Relaxed structures from a DFT study of interstitial H in amorphous InGaZnO4 (cooled at 3 K/ps)

They can include metastable forms and reference structures, such as a clean host or a free molecule. Learned potentials proposed many of the starting structures, and made any amorphous part.

A periodic cell (Ga24HIn24O96Zn24, charge +1), relaxed in r2SCAN:
169
Lattice="12.8569 0 0 0 12.8569 0 0 0 12.8569" pbc="T T T"
O 3.881 12.671 0.084
Ga 2.578 1.202 0.217
In 8.082 2.961 0.243
Ga 9.639 7.375 0.156
O 9.764 9.171 0.249
O 1.161 12.719 0.315
Zn 2.406 11.158 0.365
Zn 10.223 0 0.543
O 6.474 4.475 0.734
O 6.627 9.294 0.715
O 10.955 6.309 0.884
Zn 12.811 6.847 0.897
O 3.808 7.177 0.931
Ga 4.693 4.066 1.014
O 8.022 6.867 1.013
Zn 4.349 9.035 1.019
In 5.584 0.581 1.119
O 0.078 8.764 1.095
O 4.19 2.227 1.192
Zn 0.386 3.594 1.188
O 1.165 5.38 1.335
Zn 7.532 10.96 1.347
In 11.111 10.165 1.501
O 7.209 1.732 1.724
O 1.566 2.077 1.668
O 9.361 3.979 1.711
O 9.286 11.625 1.764
O 11.283 0.772 2.026
O 2.817 10.243 2.058
Ga 6.788 8.136 2.211
In 0.404 0.25 2.301
Zn 10.474 2.464 2.316
O 6.057 11.799 2.287
In 7.774 5.232 2.41
Ga 10.867 5.314 2.482
O 3.986 4.556 2.626
O 12.832 11.051 2.717
O 11.887 3.76 2.797
In 1.227 9.15 2.798
O 5.051 8.823 2.852
In 4.177 6.738 3.038
In 3.067 2.569 3.109
Ga 1.272 5.701 3.105
O 6.311 6.548 3.14
O 8.081 8.961 3.224
In 4.44 10.965 3.25
O 2.165 7.285 3.412
O 10.846 9.39 3.424
Zn 9.631 12.67 3.369
O 3.545 0.097 3.451
Ga 7.448 2.227 3.451
O 12.36 6.294 3.459
O 9.501 6.042 3.553
O 9.211 1.751 3.773
Zn 9.716 7.968 3.833
O 7.117 3.955 3.932
O 1.661 4.158 4.074
O 0.906 1.07 4.276
O 6.376 1.288 4.592
Ga 7.718 10.028 4.626
In 11.908 10.606 4.698
Zn 12.719 3.731 4.752
O 8.47 11.711 4.758
O 11.018 12.52 4.79
O 0.497 8.932 4.889
O 5.94 10.699 4.92
Zn 6.142 5.326 4.968
O 3.705 2.581 5.127
O 4.267 5.982 5.126
In 2.534 12.815 5.21
Zn 9.733 2.459 5.444
Zn 3.037 4.434 5.443
In 12.525 7.041 5.425
O 3.278 10.544 5.355
Ga 12.427 0.603 5.48
Zn 9.478 5.825 5.559
O 0.818 11.562 5.569
O 10.528 7.48 5.73
Ga 5.393 2.296 5.797
O 11.768 2.381 5.752
In 6.753 12.441 5.801
O 8.175 9.068 6.122
Ga 1.653 9.881 6.053
O 0.015 5.17 6.224
O 7.529 6.195 6.186
O 5.304 8.263 6.312
Ga 4.787 9.992 6.267
O 9.51 4.102 6.366
Zn 9.732 12.085 6.416
O 5.873 3.914 6.539
Ga 3.969 6.906 6.743
O 2.573 8.155 6.798
O 11.021 10.592 6.754
Ga 7.002 7.821 6.897
O 9.551 1.198 7.023
Zn 9.979 8.94 6.986
O 5.84 1.004 7.08
O 2.847 0.417 7.214
O 2.915 5.063 7.288
O 12.305 0.227 7.371
In 7.793 4.454 7.489
O 8.014 11.844 7.477
O 5.285 11.059 7.637
O 0.724 9.871 7.699
In 11.283 2.178 7.844
Zn 4.644 4.294 8.023
Zn 1.217 0.797 8.137
In 0.966 4.944 8.085
O 5.12 6.36 8.145
Ga 12.291 11.225 8.115
H 3.115 2.292 8.225
In 7.909 0.944 8.364
Ga 1.653 8.387 8.405
In 4.535 0.094 8.486
O 0.453 2.656 8.477
O 0.531 6.995 8.548
O 7.294 8.37 8.637
O 3.867 2.473 8.811
O 7.452 2.892 8.76
O 10.17 8.287 8.772
In 7.006 10.598 8.937
O 8.647 5.643 8.965
Ga 8.698 7.399 9.413
O 2.797 9.358 9.423
O 1.018 12.172 9.37
Zn 11.712 7.393 9.495
O 10.509 2.901 9.634
O 6.38 12.741 9.587
O 11.47 11.146 9.738
O 5.188 4.447 10.035
Ga 5.105 6.331 9.986
Ga 2.279 11.007 9.988
O 1.529 4.529 10.129
O 11.613 5.539 10.131
O 8.864 0.492 10.243
Zn 9.847 4.688 10.217
O 3.76 12.061 10.225
Zn 6.867 3.46 10.466
O 5.687 9.97 10.542
In 0.375 2.623 10.648
O 8.374 10.268 10.555
In 3.392 3.548 10.685
O 3.544 6.964 10.747
Zn 4.092 8.818 10.775
O 11.971 1.049 10.944
Ga 10.205 1.568 10.876
In 10.343 9.911 11.016
O 11.768 8.414 11.128
Ga 7.25 0.382 11.158
Ga 0.19 5.403 11.245
O 6.254 7.043 11.188
O 8.864 7.42 11.283
In 12.729 12.043 11.309
O 2.255 1.993 11.431
O 8.35 4.347 11.492
In 7.212 8.902 11.634
O 1.336 10.516 11.559
Ga 4.893 11.44 11.615
O 6.628 2.001 11.772
O 1.125 6.823 11.999
Zn 0.533 8.819 11.967
O 12.657 3.868 12.217
Zn 7.273 5.827 12.248
O 3.871 10.025 12.332
Ga 2.931 6.353 12.44
O 6.519 12.096 12.407
O 3.584 4.608 12.471
O 9.651 1.65 12.615
O 11.206 11.372 12.558

A periodic cell (Ga24HIn24O96Zn24, charge +1), relaxed in HSE06:
169
Lattice="12.8569 0 0 0 12.8569 0 0 0 12.8569" pbc="T T T"
O 3.884 12.694 0.095
Ga 2.579 1.212 0.238
In 8.079 2.961 0.234
Ga 9.64 7.378 0.15
O 9.806 9.165 0.251
O 1.167 12.739 0.344
Zn 2.413 11.18 0.379
Zn 10.239 0.011 0.554
O 6.473 4.479 0.726
O 6.655 9.293 0.698
O 10.952 6.306 0.876
Zn 12.807 6.844 0.89
O 3.806 7.182 0.926
Ga 4.697 4.074 1.005
O 8.027 6.869 0.998
Zn 4.325 9.04 1.014
In 5.579 0.58 1.137
O 0.086 8.759 1.106
O 4.197 2.237 1.223
Zn 0.38 3.596 1.194
O 1.153 5.377 1.341
Zn 7.539 10.965 1.348
In 11.122 10.172 1.504
O 7.197 1.744 1.718
O 1.577 2.085 1.694
O 9.341 3.979 1.707
O 9.298 11.631 1.765
O 11.296 0.789 2.028
O 2.82 10.235 2.06
Ga 6.788 8.15 2.2
In 0.4 0.249 2.308
Zn 10.466 2.472 2.334
O 6.054 11.792 2.275
In 7.763 5.244 2.39
Ga 10.851 5.315 2.466
O 3.973 4.589 2.602
O 12.838 11.049 2.716
O 11.87 3.772 2.803
O 5.055 8.837 2.838
In 1.231 9.155 2.796
In 4.178 6.754 3.026
In 3.06 2.642 3.099
Ga 1.27 5.714 3.1
O 6.303 6.563 3.107
O 8.065 8.974 3.23
In 4.453 10.95 3.255
Ga 7.456 2.249 3.439
O 2.169 7.292 3.387
O 10.849 9.41 3.422
Zn 9.628 12.67 3.378
O 3.584 0.022 3.518
O 9.49 6.058 3.523
O 12.357 6.286 3.458
O 9.21 1.759 3.779
Zn 9.711 7.988 3.817
O 7.098 3.974 3.897
O 1.651 4.181 4.081
O 0.905 1.014 4.284
O 6.413 1.312 4.603
Ga 7.707 10.03 4.638
In 11.921 10.604 4.696
Zn 12.704 3.764 4.77
O 8.462 11.71 4.765
O 11.021 12.508 4.792
O 0.495 8.905 4.88
O 5.938 10.711 4.941
Zn 6.137 5.326 4.966
O 3.729 2.616 5.078
O 4.268 6.004 5.12
In 2.517 12.749 5.219
Zn 3.049 4.45 5.435
In 12.495 7.038 5.4
O 3.268 10.502 5.391
Ga 12.413 0.607 5.478
Zn 9.742 2.441 5.47
Zn 9.435 5.835 5.523
O 0.818 11.508 5.582
O 10.514 7.474 5.704
Ga 5.39 2.295 5.786
O 11.779 2.383 5.774
In 6.758 12.458 5.785
O 8.171 9.062 6.117
Ga 1.645 9.83 6.065
O 0.015 5.201 6.243
O 7.509 6.2 6.193
O 9.464 4.112 6.319
O 5.299 8.272 6.334
Ga 4.789 9.999 6.287
Zn 9.728 12.069 6.419
O 5.873 3.908 6.536
Ga 3.971 6.91 6.745
O 11.018 10.582 6.748
O 2.557 8.128 6.825
Ga 6.997 7.828 6.9
O 9.573 1.185 7.045
Zn 9.98 8.924 6.976
O 5.815 0.987 7.055
O 2.856 0.412 7.202
O 2.913 5.048 7.28
O 12.322 0.207 7.359
In 7.794 4.452 7.48
O 7.994 11.857 7.472
O 0.701 9.833 7.704
O 5.281 11.039 7.671
In 11.313 2.129 7.867
Zn 4.643 4.29 8.022
Zn 1.23 0.773 8.138
In 0.986 4.959 8.085
Ga 12.287 11.201 8.108
H 3.115 2.294 8.233
O 5.097 6.356 8.151
In 7.92 0.941 8.367
Ga 1.648 8.378 8.431
In 4.54 0.075 8.471
O 0.457 2.628 8.502
O 0.565 6.97 8.629
O 7.304 8.379 8.632
O 7.448 2.882 8.732
O 10.168 8.232 8.74
O 3.858 2.475 8.82
In 7.009 10.604 8.944
O 8.62 5.63 8.97
Ga 8.692 7.388 9.409
O 2.776 9.366 9.443
O 1.017 12.154 9.374
Zn 11.707 7.38 9.51
O 10.501 2.878 9.618
O 6.383 12.752 9.576
O 11.456 11.155 9.729
O 5.179 4.445 10.036
Ga 5.104 6.324 9.988
Ga 2.283 11.015 10.016
O 1.533 4.512 10.117
O 8.855 0.499 10.245
Zn 9.845 4.674 10.204
O 11.601 5.539 10.168
O 3.768 12.066 10.222
Zn 6.875 3.462 10.443
O 5.7 9.981 10.55
O 8.384 10.248 10.546
In 0.395 2.602 10.659
In 3.392 3.548 10.685
O 3.567 6.979 10.763
Zn 4.098 8.838 10.767
O 11.973 1.047 10.948
Ga 10.205 1.564 10.875
In 10.345 9.924 11.027
Ga 7.236 0.402 11.149
O 11.787 8.463 11.098
Ga 0.204 5.388 11.235
O 6.279 7.04 11.158
O 8.874 7.437 11.277
In 12.714 12.036 11.291
O 2.267 2.006 11.452
O 8.348 4.34 11.489
In 7.213 8.896 11.62
O 1.331 10.541 11.58
Ga 4.898 11.452 11.615
O 6.636 2.019 11.759
O 1.127 6.809 12.001
Zn 0.532 8.828 11.982
O 12.686 3.853 12.208
Zn 7.281 5.827 12.239
O 3.876 10.046 12.328
Ga 2.935 6.356 12.436
O 6.506 12.126 12.398
O 3.591 4.613 12.462
O 9.642 1.648 12.606
O 11.214 11.376 12.56

A periodic cell (Ga24HIn24O96Zn24, net moment 1 μB), relaxed in r2SCAN:
169
Lattice="12.8569 0 0 0 12.8569 0 0 0 12.8569" pbc="T T T"
O 3.862 12.643 0.103
Ga 9.624 7.361 0.189
Ga 2.549 1.16 0.265
In 8.069 2.946 0.261
O 9.77 9.156 0.266
Zn 2.404 11.12 0.367
O 1.146 12.668 0.363
Zn 10.224 12.845 0.571
O 6.647 9.264 0.717
O 6.456 4.455 0.753
O 10.943 6.308 0.938
Zn 12.813 6.821 0.892
O 3.825 7.124 0.886
Ga 4.668 4.042 1.006
O 8.011 6.838 1.045
Zn 4.347 8.988 0.997
In 5.566 0.557 1.136
O 0.077 8.737 1.101
O 4.172 2.202 1.215
Zn 0.344 3.553 1.205
O 1.105 5.335 1.373
Zn 7.529 10.931 1.361
In 11.113 10.148 1.512
O 7.207 1.696 1.736
O 1.538 2.049 1.705
O 9.339 3.951 1.75
O 9.276 11.61 1.787
O 2.806 10.184 2.048
O 11.28 0.754 2.051
Ga 6.788 8.105 2.223
In 0.394 0.214 2.34
O 6.031 11.756 2.269
Zn 10.451 2.432 2.37
In 7.749 5.19 2.441
Ga 10.854 5.295 2.524
O 3.94 4.544 2.605
O 12.817 11.014 2.737
O 11.86 3.731 2.829
O 5.04 8.776 2.825
In 1.209 9.123 2.818
In 4.16 6.708 3.021
In 3.042 2.56 3.126
Ga 1.246 5.671 3.135
O 6.298 6.514 3.159
In 4.421 10.923 3.241
O 8.061 8.931 3.266
O 3.472 0.037 3.416
O 2.151 7.257 3.387
O 10.838 9.362 3.432
Zn 9.585 12.62 3.419
Ga 7.423 2.158 3.478
O 12.336 6.239 3.538
O 9.474 6.014 3.592
O 9.198 1.717 3.817
Zn 9.705 7.946 3.848
O 7.03 3.893 3.932
O 1.648 4.139 4.12
O 0.878 1.038 4.311
O 6.301 1.182 4.551
Ga 7.679 9.967 4.694
In 11.89 10.565 4.73
Zn 12.693 3.726 4.786
O 8.437 11.661 4.817
O 10.997 12.486 4.812
O 0.478 8.871 4.908
O 5.909 10.675 4.894
Zn 6.11 5.311 4.988
O 3.717 2.573 5.117
O 4.238 5.962 5.118
In 2.502 12.732 5.2
O 3.256 10.474 5.331
Ga 12.381 0.612 5.495
Zn 9.644 2.451 5.544
Zn 3.045 4.409 5.482
In 12.506 7.006 5.492
Zn 9.43 5.859 5.604
O 0.799 11.48 5.561
O 11.687 2.383 5.746
Ga 5.417 2.276 5.762
O 10.511 7.487 5.765
H 7.953 2.64 5.887
In 6.694 12.378 5.883
Ga 1.642 9.822 6.065
O 7.494 6.171 6.208
O 5.264 8.267 6.248
O 8.098 9.008 6.199
O 0.052 5.145 6.284
Ga 4.771 9.997 6.273
Zn 9.727 12.049 6.449
O 9.56 4.153 6.46
O 5.808 3.9 6.571
Ga 3.976 6.867 6.758
O 2.543 8.09 6.815
O 11.025 10.576 6.789
Ga 6.87 7.747 7.022
Zn 9.919 8.948 7.021
O 5.89 1.049 7.099
O 9.624 1.146 7.111
O 2.869 0.245 7.177
O 2.996 5.063 7.347
O 12.392 0.249 7.367
In 7.743 4.453 7.515
O 8.037 11.845 7.519
O 5.339 11.128 7.569
O 0.728 9.848 7.723
In 11.329 2.158 7.885
Zn 1.371 0.901 8.147
Zn 4.531 3.922 8.06
In 1.032 4.918 8.133
O 5.274 6.525 8.094
Ga 12.345 11.261 8.12
In 7.92 0.951 8.38
Ga 1.662 8.368 8.435
In 4.499 0.296 8.548
O 0.46 2.674 8.494
O 0.553 6.966 8.612
O 7.311 8.394 8.705
O 7.498 2.897 8.806
O 10.18 8.285 8.802
O 3.806 2.318 8.948
O 8.63 5.643 8.983
In 6.992 10.624 8.951
Ga 8.711 7.394 9.441
O 2.822 9.375 9.399
O 1.037 12.216 9.362
Zn 11.722 7.388 9.525
O 6.378 12.758 9.591
O 10.54 2.901 9.674
O 11.494 11.154 9.738
Ga 5.138 6.32 9.911
O 5.189 4.456 9.954
Ga 2.292 11.029 9.955
O 1.536 4.498 10.178
Zn 9.831 4.676 10.232
O 11.585 5.556 10.196
O 3.779 12.057 10.223
O 8.857 0.5 10.275
Zn 6.834 3.472 10.482
O 5.689 9.971 10.541
O 8.377 10.277 10.581
In 0.369 2.612 10.673
In 3.428 3.413 10.681
O 3.556 6.954 10.664
Zn 4.102 8.809 10.75
Ga 10.204 1.567 10.907
O 11.966 1.037 10.979
In 10.351 9.92 11.016
O 11.786 8.435 11.141
Ga 7.231 0.391 11.166
O 6.226 7.025 11.197
Ga 0.191 5.38 11.266
O 8.854 7.399 11.314
In 12.742 12.035 11.314
O 2.193 1.962 11.513
O 8.333 4.34 11.516
O 1.351 10.51 11.535
In 7.205 8.887 11.621
Ga 4.883 11.432 11.616
O 6.605 2.009 11.788
O 1.15 6.8 12.011
Zn 0.555 8.812 11.981
O 12.622 3.854 12.24
Zn 7.247 5.819 12.265
O 3.876 9.997 12.326
O 3.611 4.569 12.42
Ga 2.981 6.326 12.353
O 6.501 12.099 12.409
O 9.646 1.642 12.646
O 11.207 11.364 12.57

A periodic cell (Ga24HIn24O96Zn24, net moment 1 μB), relaxed in HSE06:
169
Lattice="12.8569 0 0 0 12.8569 0 0 0 12.8569" pbc="T T T"
O 3.869 12.665 0.112
Ga 9.625 7.361 0.184
Ga 2.553 1.17 0.287
In 8.066 2.944 0.255
O 9.809 9.147 0.27
Zn 2.416 11.141 0.379
O 1.157 12.685 0.391
Zn 10.244 12.852 0.583
O 6.456 4.458 0.743
O 6.677 9.259 0.7
O 10.938 6.303 0.933
Zn 12.808 6.816 0.889
O 3.82 7.125 0.882
Ga 4.676 4.047 0.996
O 8.016 6.838 1.035
Zn 4.321 8.987 0.992
O 0.083 8.731 1.111
In 5.564 0.553 1.15
O 4.18 2.212 1.242
Zn 0.337 3.552 1.212
O 1.092 5.331 1.385
Zn 7.54 10.931 1.36
In 11.126 10.151 1.515
O 7.188 1.71 1.732
O 1.552 2.06 1.73
O 9.32 3.95 1.745
O 9.293 11.61 1.79
O 11.307 0.774 2.039
O 2.812 10.17 2.047
Ga 6.79 8.113 2.209
In 0.396 0.21 2.347
O 6.035 11.747 2.254
Zn 10.446 2.434 2.379
In 7.737 5.197 2.42
Ga 10.838 5.292 2.512
O 3.935 4.577 2.579
O 12.826 11.007 2.739
O 11.842 3.741 2.841
O 5.047 8.785 2.81
In 1.214 9.129 2.815
In 4.161 6.723 3.011
In 3.037 2.642 3.112
Ga 1.241 5.687 3.135
O 6.29 6.524 3.13
In 4.441 10.905 3.239
O 8.044 8.939 3.271
O 2.154 7.265 3.365
O 10.839 9.378 3.429
Zn 9.571 12.608 3.433
Ga 7.431 2.173 3.47
O 12.331 6.234 3.536
O 3.514 12.806 3.474
O 9.46 6.025 3.564
O 9.195 1.71 3.807
Zn 9.698 7.963 3.829
O 7.009 3.906 3.898
O 1.645 4.164 4.13
O 0.887 0.98 4.313
O 6.351 1.197 4.575
Ga 7.662 9.964 4.704
In 11.896 10.562 4.727
Zn 12.689 3.751 4.806
O 8.426 11.651 4.831
O 11.003 12.478 4.812
O 0.472 8.85 4.901
O 5.902 10.682 4.909
Zn 6.1 5.308 4.984
O 3.746 2.601 5.066
O 4.237 5.984 5.114
In 2.498 12.671 5.208
O 3.237 10.441 5.377
Ga 12.392 0.592 5.499
Zn 9.704 2.408 5.534
Zn 3.064 4.418 5.481
In 12.473 7.004 5.469
Zn 9.375 5.874 5.568
O 0.79 11.443 5.58
O 10.493 7.479 5.737
Ga 5.423 2.275 5.752
O 11.737 2.37 5.781
H 8.012 3.002 5.82
In 6.693 12.382 5.886
Ga 1.627 9.779 6.08
O 7.468 6.173 6.219
O 8.085 8.997 6.195
O 0.045 5.175 6.302
O 5.253 8.277 6.273
Ga 4.768 10.005 6.291
O 9.519 4.152 6.406
Zn 9.721 12.04 6.451
O 5.792 3.896 6.571
Ga 3.973 6.87 6.762
O 2.525 8.064 6.841
O 11.016 10.563 6.781
Ga 6.857 7.752 7.03
Zn 9.913 8.93 7.011
O 5.878 1.042 7.087
O 9.624 1.147 7.109
O 2.877 0.264 7.162
O 2.99 5.047 7.345
O 12.392 0.216 7.368
In 7.731 4.452 7.514
O 8.026 11.854 7.523
O 5.346 11.125 7.585
O 0.702 9.811 7.73
In 11.347 2.097 7.907
Zn 4.525 3.909 8.067
In 1.041 4.925 8.133
O 5.255 6.533 8.102
Ga 12.33 11.229 8.116
Zn 1.373 0.874 8.151
In 7.925 0.953 8.379
In 4.502 0.296 8.543
O 0.456 2.645 8.521
Ga 1.653 8.355 8.457
O 0.581 6.94 8.684
O 7.317 8.398 8.702
O 7.483 2.89 8.784
O 10.177 8.228 8.769
O 3.82 2.307 8.972
O 8.61 5.631 8.983
In 6.996 10.633 8.958
Ga 8.704 7.383 9.437
O 2.797 9.38 9.417
O 1.038 12.199 9.372
Zn 11.715 7.372 9.537
O 6.379 12.767 9.583
O 10.524 2.873 9.654
O 11.481 11.156 9.734
Ga 5.134 6.315 9.915
O 5.178 4.456 9.957
Ga 2.296 11.034 9.984
O 1.538 4.48 10.165
Zn 9.83 4.658 10.219
O 11.575 5.55 10.228
O 3.788 12.055 10.219
O 8.848 0.506 10.271
Zn 6.839 3.474 10.467
O 5.702 9.979 10.542
O 8.388 10.254 10.573
In 0.387 2.59 10.685
In 3.427 3.409 10.683
O 3.574 6.967 10.683
Zn 4.106 8.827 10.741
Ga 10.202 1.559 10.906
O 11.966 1.033 10.982
In 10.352 9.929 11.033
O 11.798 8.472 11.112
Ga 7.22 0.41 11.157
O 6.247 7.021 11.173
Ga 0.203 5.362 11.255
O 8.862 7.41 11.309
In 12.729 12.027 11.298
O 2.204 1.973 11.535
O 8.332 4.332 11.514
In 7.204 8.88 11.605
O 1.346 10.529 11.557
Ga 4.891 11.443 11.614
O 6.612 2.023 11.779
O 1.147 6.781 12.014
Zn 0.548 8.818 11.996
O 12.647 3.837 12.232
Zn 7.258 5.82 12.257
O 3.885 10.016 12.321
O 3.617 4.57 12.412
Ga 2.981 6.324 12.352
O 6.492 12.123 12.398
O 9.632 1.633 12.637
O 11.218 11.364 12.572

A periodic cell (Ga24HIn24O96Zn24, charge -1), relaxed in r2SCAN:
169
Lattice="12.8569 0 0 0 12.8569 0 0 0 12.8569" pbc="T T T"
In 8.068 2.961 0.233
Ga 9.638 7.36 0.171
O 9.771 9.156 0.244
O 3.858 12.644 0.177
Ga 2.556 1.173 0.293
Zn 2.394 11.141 0.414
O 1.137 12.699 0.381
Zn 10.223 0.01 0.549
O 6.46 4.474 0.744
O 6.658 9.283 0.726
O 10.957 6.309 0.916
Zn 12.822 6.833 0.883
O 3.836 7.134 0.884
Ga 4.679 4.049 1.006
O 8.019 6.857 1.017
Zn 4.318 9.009 1.034
O 0.07 8.742 1.1
In 5.548 0.558 1.236
O 4.165 2.219 1.232
Zn 0.324 3.571 1.217
O 1.105 5.348 1.373
Zn 7.537 10.945 1.383
In 11.094 10.154 1.508
O 7.209 1.728 1.706
O 1.523 2.077 1.709
O 9.341 3.979 1.721
O 9.294 11.614 1.764
O 11.264 0.766 2.061
O 2.796 10.184 2.079
Ga 6.78 8.142 2.237
O 6.042 11.738 2.323
In 0.386 0.227 2.356
Zn 10.428 2.457 2.396
In 7.76 5.229 2.418
Ga 10.848 5.314 2.514
O 3.951 4.556 2.608
O 12.789 11.023 2.711
O 11.851 3.749 2.83
In 1.184 9.134 2.826
O 5.035 8.809 2.852
In 4.157 6.72 3.02
In 3.008 2.603 3.125
Ga 1.224 5.701 3.134
O 6.287 6.54 3.126
O 8.041 8.96 3.295
In 4.413 10.923 3.309
O 3.436 0.025 3.388
O 2.151 7.273 3.377
O 10.853 9.343 3.436
Zn 9.665 12.651 3.384
Ga 7.414 2.23 3.452
O 12.323 6.266 3.534
O 9.473 6.042 3.573
O 9.171 1.722 3.79
O 7.095 3.961 3.937
Zn 9.677 7.969 3.901
O 1.617 4.178 4.117
O 0.877 1.064 4.304
O 6.074 1.306 4.306
Ga 7.67 9.998 4.739
In 11.897 10.572 4.724
Zn 12.67 3.72 4.801
O 8.544 11.633 4.751
O 11.027 12.5 4.831
O 0.486 8.862 4.923
Zn 6.098 5.297 4.982
O 5.966 10.815 5
O 3.57 2.573 5.139
O 4.231 5.975 5.114
In 2.518 12.777 5.201
O 3.32 10.487 5.325
Ga 12.401 0.635 5.511
Zn 2.993 4.448 5.498
In 12.492 7.005 5.504
O 0.845 11.457 5.467
Zn 9.421 5.769 5.574
In 6.896 12.653 5.635
Ga 5.289 2.243 5.712
Zn 9.521 2.25 5.652
O 11.699 2.381 5.784
O 10.49 7.428 5.78
H 7.909 1.485 6.031
Ga 1.688 9.843 6.037
O 7.473 6.159 6.199
O 5.301 8.317 6.191
O 8.134 8.979 6.185
O 0.056 5.147 6.299
Ga 4.828 10.072 6.333
O 9.431 4.04 6.366
O 5.766 3.848 6.524
Zn 9.745 12.002 6.488
Ga 4.011 6.927 6.73
O 2.577 8.132 6.824
O 11.057 10.548 6.788
O 5.648 0.91 6.934
Ga 6.873 7.746 7.008
Zn 9.936 8.921 7.018
O 2.824 0.159 7.195
O 9.816 1.008 7.301
O 12.512 0.225 7.36
O 3.003 5.072 7.36
O 7.968 11.814 7.441
In 7.71 4.416 7.473
O 0.787 9.905 7.707
O 5.157 10.955 7.848
In 11.409 2.159 7.916
Zn 4.506 3.852 8.03
O 5.286 6.583 8.069
Ga 12.382 11.278 8.111
Zn 1.426 0.92 8.205
In 1.047 4.945 8.151
In 7.955 0.907 8.324
Ga 1.675 8.408 8.43
In 4.488 0.191 8.525
O 0.507 2.689 8.532
O 0.557 7.005 8.572
O 7.426 2.839 8.729
O 7.324 8.393 8.692
O 10.185 8.273 8.803
O 3.776 2.273 8.947
O 8.622 5.623 8.947
In 6.972 10.621 8.95
Ga 8.706 7.376 9.421
O 1.073 12.252 9.44
Zn 11.74 7.403 9.52
O 2.772 9.364 9.5
O 6.393 12.777 9.554
O 10.553 2.934 9.677
O 11.526 11.153 9.722
O 5.191 4.457 9.896
Ga 5.151 6.323 9.88
Ga 2.312 11.045 10.027
O 1.556 4.519 10.194
Zn 9.845 4.697 10.206
O 11.613 5.569 10.181
O 8.838 0.523 10.277
O 3.791 12.079 10.302
Zn 6.858 3.479 10.42
O 5.715 9.978 10.613
O 8.391 10.274 10.565
In 0.386 2.621 10.704
In 3.454 3.402 10.672
O 3.585 6.96 10.661
Zn 4.136 8.819 10.769
Ga 10.193 1.588 10.885
O 11.959 1.054 10.959
In 10.365 9.929 10.994
Ga 7.195 0.431 11.146
O 11.803 8.445 11.136
O 6.252 7.025 11.161
Ga 0.207 5.393 11.27
O 8.876 7.387 11.294
In 12.743 12.057 11.323
O 2.207 1.983 11.543
O 8.335 4.35 11.481
In 7.241 8.884 11.637
O 1.345 10.535 11.595
O 6.594 2.06 11.746
Ga 4.894 11.435 11.678
O 1.171 6.814 12.008
Zn 0.57 8.825 11.984
O 12.621 3.875 12.247
Zn 7.25 5.821 12.248
Ga 3.005 6.334 12.341
O 3.638 4.577 12.408
O 3.865 10.005 12.357
O 6.494 12.158 12.434
O 9.662 1.669 12.635
O 11.2 11.375 12.555
